Relaxed surfaces of AgPd4Mn (P4/mmm)

Miller indices refer to the conventional cell with roughly a = 3.9 Å, c = 11.7 Å. A slab's termination, or an adsorbate's site, needn't be the most stable one. Unless it was free, the lattice is the bulk crystal's, which may come from another functional.

A (001) slab (2 Ag, 2 Mn and 8 Pd atoms, net moment 0.3 μB), relaxed in PBEsol with the first 4 atoms held:
12
Lattice="3.898 0 0 0 3.898 0 0 0 23.9807" pbc="T T F"
Pd 1.949 0 10.97
Pd 0 1.949 10.97
Mn 0 0 12.876
Pd 1.949 1.949 12.857
Pd 1.949 0 7.232
Pd 0 1.949 7.232
Mn 0 0 9.043
Pd 1.949 1.949 9.088
Pd 1.949 0 14.748
Pd 0 1.949 14.748
Ag 0 0 16.767
Ag 1.949 1.949 16.764

A (113) slab (10 Ag, 10 Mn and 40 Pd atoms), relaxed in PBEsol:
60
Lattice="5.5126 0 0 2.7563 14.2624 0 0 0 23.5028" pbc="T T F"
Pd 1.385 6.97 7.212
Pd 4.128 6.97 7.212
Ag 2.756 9.46 7.169
Ag 5.513 9.461 7.165
Pd 1.363 2.307 7.302
Pd 4.15 2.307 7.302
Pd 5.513 4.626 7.252
Pd 4.137 11.917 7.315
Pd 6.889 11.917 7.315
Pd 5.513 14.232 7.323
Mn 2.756 4.665 7.352
Mn 2.756 14.238 7.395
Pd 1.379 0.731 9.549
Pd 4.133 0.731 9.549
Pd 2.756 3.061 9.518
Mn 5.513 3.084 9.489
Pd 1.371 5.401 9.473
Pd 4.142 5.401 9.473
Ag 2.756 7.858 9.464
Ag 5.513 7.864 9.47
Pd 4.137 10.301 9.52
Pd 6.889 10.301 9.52
Pd 2.756 12.641 9.54
Mn 5.513 12.634 9.499
Pd 1.375 3.814 11.722
Pd 4.137 3.814 11.722
Mn 2.756 11.037 11.729
Pd 5.513 11.064 11.738
Mn 2.756 1.507 11.774
Pd 5.513 1.481 11.765
Ag 2.756 6.272 11.751
Ag 5.513 6.272 11.752
Pd 4.137 8.73 11.78
Pd 6.888 8.73 11.78
Pd 4.134 13.403 11.751
Pd 6.891 13.403 11.751
Pd 1.376 2.244 13.983
Pd 4.137 2.244 13.983
Ag 2.756 4.686 14.039
Ag 5.513 4.68 14.033
Pd 4.142 7.143 14.03
Pd 6.884 7.143 14.03
Pd 2.756 9.483 13.985
Mn 5.513 9.46 14.014
Pd 4.133 11.813 13.953
Pd 6.892 11.813 13.953
Mn 2.756 14.173 14.003
Pd 5.513 14.165 13.963
Mn 5.513 12.57 16.108
Pd 1.376 0.628 16.188
Pd 4.137 0.628 16.188
Mn 2.756 7.88 16.151
Pd 4.149 10.238 16.2
Pd 6.876 10.238 16.2
Pd 2.756 12.575 16.179
Ag 2.756 3.084 16.333
Ag 5.513 3.083 16.338
Pd 1.385 5.574 16.291
Pd 4.128 5.574 16.291
Pd 5.513 7.919 16.25

A (100) slab (6 Ag, 6 Mn and 24 Pd atoms), relaxed in PBEsol with the first 12 atoms held:
36
Lattice="3.898 0 0 0 11.6207 0 0 0 24.1451" pbc="T T F"
Ag 0 0 11.098
Pd 1.949 2.04 11.098
Mn 0 3.904 11.098
Pd 1.949 5.81 11.098
Mn 0 7.716 11.098
Pd 1.949 9.581 11.098
Ag 1.949 0 13.047
Pd 0 2.04 13.047
Pd 1.949 3.924 13.047
Pd 0 5.81 13.047
Pd 1.949 7.697 13.047
Pd 0 9.581 13.047
Ag 0 -0.001 7.088
Pd 1.949 2.08 7.188
Pd 1.949 5.81 7.208
Pd 1.949 9.543 7.188
Mn 0 3.912 7.322
Mn 0 7.71 7.322
Ag 1.949 0 9.083
Pd 0 2.005 9.136
Pd 0 9.615 9.137
Pd 1.949 3.915 9.158
Pd 0 5.81 9.16
Pd 1.949 7.706 9.158
Ag 0 0 15.035
Pd 1.949 2.014 14.992
Mn 0 3.895 15
Pd 1.949 5.81 14.958
Mn 0 7.726 15
Pd 1.949 9.607 14.992
Pd 0 5.81 16.839
Pd 0 2.065 16.889
Pd 1.949 3.939 16.859
Pd 1.949 7.682 16.86
Pd 0 9.557 16.89
Ag 1.949 0 17.021

A (112) slab (10 Ag, 10 Mn and 40 Pd atoms, net moment 0.2 μB), relaxed in PBEsol with the first 22 atoms held:
60
Lattice="5.5126 0 0 0 12.8619 0 0 0 26.4233" pbc="T T F"
Ag 0 9.318 10.935
Ag 2.756 9.318 10.935
Pd 1.378 6.884 11.306
Pd 4.134 6.884 11.306
Pd 2.756 4.591 11.744
Mn 0 4.609 11.752
Pd 1.378 2.296 12.181
Pd 4.134 2.296 12.181
Pd 0 0.001 12.617
Mn 2.756 12.845 12.609
Pd 1.378 10.57 13.055
Pd 4.134 10.57 13.055
Ag 0 8.136 13.426
Ag 2.756 8.136 13.426
Pd 1.378 5.703 13.797
Pd 4.134 5.703 13.797
Pd 0 3.41 14.234
Mn 2.756 3.427 14.243
Pd 1.378 1.115 14.671
Pd 4.134 1.115 14.671
Mn 0 11.664 15.099
Pd 2.756 11.682 15.108
Pd 1.413 4.568 7.31
Pd 4.099 4.568 7.31
Pd 0 2.29 7.688
Mn 2.756 2.337 7.748
Pd 1.377 0.039 8.091
Pd 4.135 0.039 8.091
Ag 0 10.48 8.384
Ag 2.756 10.486 8.387
Pd 1.392 8.065 8.832
Pd 4.121 8.065 8.832
Mn 2.756 5.79 9.241
Pd 0 5.789 9.253
Pd 1.37 3.467 9.736
Pd 4.143 3.467 9.736
Mn 0 1.134 10.113
Pd 2.756 1.152 10.148
Pd 1.375 11.722 10.562
Pd 4.138 11.722 10.562
Pd 1.371 9.393 15.534
Pd 4.142 9.393 15.534
Ag 0 6.966 15.93
Ag 2.756 6.973 15.937
Pd 1.376 4.56 16.285
Pd 4.136 4.56 16.285
Mn 0 2.272 16.73
Pd 2.756 2.255 16.689
Pd 1.387 12.761 17.186
Pd 4.126 12.761 17.186
Mn 2.756 10.474 17.527
Pd 0 10.524 17.603
Pd 1.386 8.232 18.014
Pd 4.127 8.232 18.014
Ag 0 5.822 18.472
Ag 2.756 5.812 18.472
Pd 1.374 3.412 18.755
Pd 4.138 3.412 18.755
Mn 2.756 1.183 19.02
Pd 0 1.141 19.079

A (001) slab (8 Ag, 8 Mn and 32 Pd atoms), relaxed in PBEsol:
48
Lattice="3.898 0 0 0 15.5921 0 0 0 26.0207" pbc="T T F"
Ag 0 11.678 7.248
Ag 1.949 13.678 7.249
Ag 0 0.08 7.302
Ag 1.949 9.688 7.308
Pd 1.949 0.088 9.226
Pd 0 9.652 9.224
Pd 1.949 11.671 9.226
Pd 0 13.675 9.226
Pd 0 2.023 9.264
Pd 1.949 3.921 9.292
Pd 0 5.816 9.294
Pd 1.949 7.709 9.256
Mn 0 0.031 11.077
Pd 1.949 1.972 11.145
Mn 0 3.911 11.139
Mn 0 7.763 11.105
Pd 1.949 9.71 11.102
Mn 0 11.683 11.052
Pd 1.949 13.656 11.094
Pd 1.949 5.829 11.171
Pd 1.949 11.688 12.95
Pd 1.949 0 12.992
Pd 0 1.949 13.032
Pd 1.949 7.796 13.029
Pd 0 9.745 12.989
Pd 0 13.643 12.966
Pd 1.949 3.892 13.071
Pd 0 5.846 13.055
Pd 1.949 13.625 14.85
Pd 1.949 1.914 14.918
Pd 1.949 5.86 14.927
Mn 0 7.827 14.944
Pd 1.949 9.768 14.876
Mn 0 11.708 14.882
Mn 0 15.559 14.916
Mn 0 3.887 14.969
Pd 1.949 11.717 16.729
Pd 0 13.612 16.727
Pd 0 1.857 16.796
Pd 1.949 3.875 16.794
Pd 0 5.878 16.794
Pd 1.949 7.884 16.795
Pd 0 9.819 16.757
Pd 1.949 15.505 16.764
Ag 1.949 1.892 18.712
Ag 0 7.876 18.719
Ag 0 3.882 18.773
Ag 1.949 5.882 18.771
